Relaxed structures from a DFT study of a free-standing (001) film of 6 cation layers cut from monoclinic (P21/c) Hf0.5Zr0.5O2; Hf and Zr in alternate planes, with 2 H2O taken up on each face per 27 Å² cell

They can include metastable forms, forms that only their symmetry keeps from distorting, and reference structures, such as a clean host or a free molecule. Many lattices were held, and may come from another functional. Learned potentials proposed many of the starting structures, and made any amorphous part.

A film (8 H, 6 Hf, 28 O and 6 Zr atoms), relaxed in r2SCAN+rVV10:
48
Lattice="5.1087 0 0 0 5.2076 0 0 0 31.4" pbc="T T F"
O 2.282 1.176 6.979
H 2.689 2.062 7.037
H 4.284 4.019 6.992
H 1.315 1.297 7.069
O 3.853 3.771 7.816
O 4.7 1.192 8.118
H 0.611 5.145 8.388
O 1.247 4.419 8.653
Hf 3.1 0.25 8.962
Zr 0.075 2.755 9.345
O 1.877 1.79 9.612
O 3.624 3.972 10.35
O 4.115 1.279 10.617
O 0.81 3.42 11.308
Hf 2.552 2.396 11.563
Zr 4.784 4.981 11.994
O 1.414 0.842 12.243
O 3.189 3.863 12.967
O 3.688 1.344 13.19
O 0.396 4.376 13.925
Hf 2.144 0.216 14.168
Zr 4.351 2.813 14.594
O 0.985 1.754 14.854
O 2.765 3.941 15.57
O 3.265 1.252 15.789
O 5.075 3.423 16.534
Hf 1.715 2.382 16.774
Zr 3.922 4.982 17.199
O 0.556 0.842 17.463
O 2.342 3.859 18.17
O 2.84 1.34 18.394
O 4.649 4.373 19.141
Hf 1.285 0.217 19.374
Zr 3.515 2.802 19.804
O 0.139 1.757 20.079
O 1.914 3.912 20.745
O 2.403 1.216 21.012
O 4.19 3.406 21.769
Hf 0.879 2.44 22.01
Zr 2.951 4.942 22.425
O 4.822 0.819 22.737
H 0.338 0.088 23.003
O 1.352 4.005 23.254
O 2.188 1.472 23.537
H 3.406 3.111 24.34
H 4.773 3.883 24.305
H 1.75 1.267 24.369
O 3.808 3.997 24.421

A film (8 H, 6 Hf, 28 O and 6 Zr atoms), relaxed in r2SCAN+rVV10:
48
Lattice="5.1087 0 0 0 5.2076 0 0 0 31.4" pbc="T T F"
O 2.278 1.192 6.978
H 2.684 2.077 7.036
H 4.279 4.031 6.99
H 1.311 1.312 7.066
O 3.848 3.785 7.815
O 4.696 1.206 8.117
H 0.607 5.158 8.384
O 1.243 4.433 8.648
Hf 3.095 0.264 8.961
Zr 0.071 2.769 9.344
O 1.872 1.804 9.611
O 3.621 3.988 10.349
O 4.111 1.296 10.615
O 0.807 3.439 11.306
Hf 2.549 2.415 11.563
Zr 4.782 5 11.993
O 1.411 0.861 12.242
O 3.186 3.885 12.966
O 3.686 1.366 13.189
O 0.392 4.4 13.926
Hf 2.142 0.239 14.167
Zr 4.349 2.836 14.592
O 0.986 1.781 14.85
O 2.764 3.966 15.571
O 3.265 1.277 15.786
O 5.072 3.443 16.535
Hf 1.714 2.405 16.771
Zr 3.927 5.012 17.195
O 0.564 0.858 17.453
O 2.341 3.885 18.171
O 2.842 1.367 18.39
O 4.649 4.405 19.138
Hf 1.293 0.23 19.374
Zr 3.502 2.843 19.801
O 0.146 1.785 20.063
O 1.933 3.959 20.765
O 2.421 1.257 21
O 4.217 3.45 21.749
Hf 0.846 2.376 21.994
Zr 3.103 5.042 22.398
O 4.823 0.841 22.675
H 0.663 4.787 23.08
O 1.293 4.036 23.296
O 2.2 1.523 23.552
H 1.703 1.253 24.332
H 3.259 3.077 24.286
H 4.645 3.796 24.422
O 3.685 3.951 24.419

A film (8 H, 6 Hf, 28 O and 6 Zr atoms), relaxed in r2SCAN+rVV10:
48
Lattice="5.1087 0 0 0 5.2076 0 0 0 31.5" pbc="T T F"
O 2.377 1.237 7.036
H 1.415 1.373 7.018
H 2.787 2.122 7.146
H 4.301 4.019 7.073
O 3.823 3.731 7.858
O 4.745 1.157 8.128
H 0.284 0.416 8.35
O 1.234 4.401 8.751
Hf 2.975 0.183 9.036
Zr 0.12 2.853 9.414
O 1.844 1.758 9.689
O 3.611 3.958 10.414
O 4.097 1.26 10.652
O 0.81 3.427 11.371
Hf 2.565 2.383 11.621
Zr 4.775 4.999 12.047
O 1.411 0.844 12.305
O 3.188 3.867 13.024
O 3.69 1.35 13.244
O 0.39 4.39 13.988
Hf 2.141 0.22 14.226
Zr 4.352 2.823 14.652
O 0.988 1.767 14.909
O 2.766 3.95 15.631
O 3.268 1.261 15.843
O 5.075 3.428 16.594
Hf 1.717 2.39 16.83
Zr 3.929 4.997 17.254
O 0.567 0.843 17.513
O 2.344 3.871 18.231
O 2.846 1.354 18.449
O 4.653 4.392 19.197
Hf 1.296 0.217 19.434
Zr 3.505 2.831 19.86
O 0.149 1.772 20.123
O 1.937 3.947 20.825
O 2.425 1.246 21.06
O 4.221 3.441 21.807
Hf 0.85 2.366 22.054
Zr 3.108 5.033 22.46
O 4.828 0.831 22.737
H 0.668 4.777 23.142
O 1.298 4.025 23.358
O 2.204 1.513 23.612
H 3.265 3.066 24.346
H 1.708 1.246 24.392
H 4.651 3.786 24.482
O 3.691 3.94 24.479
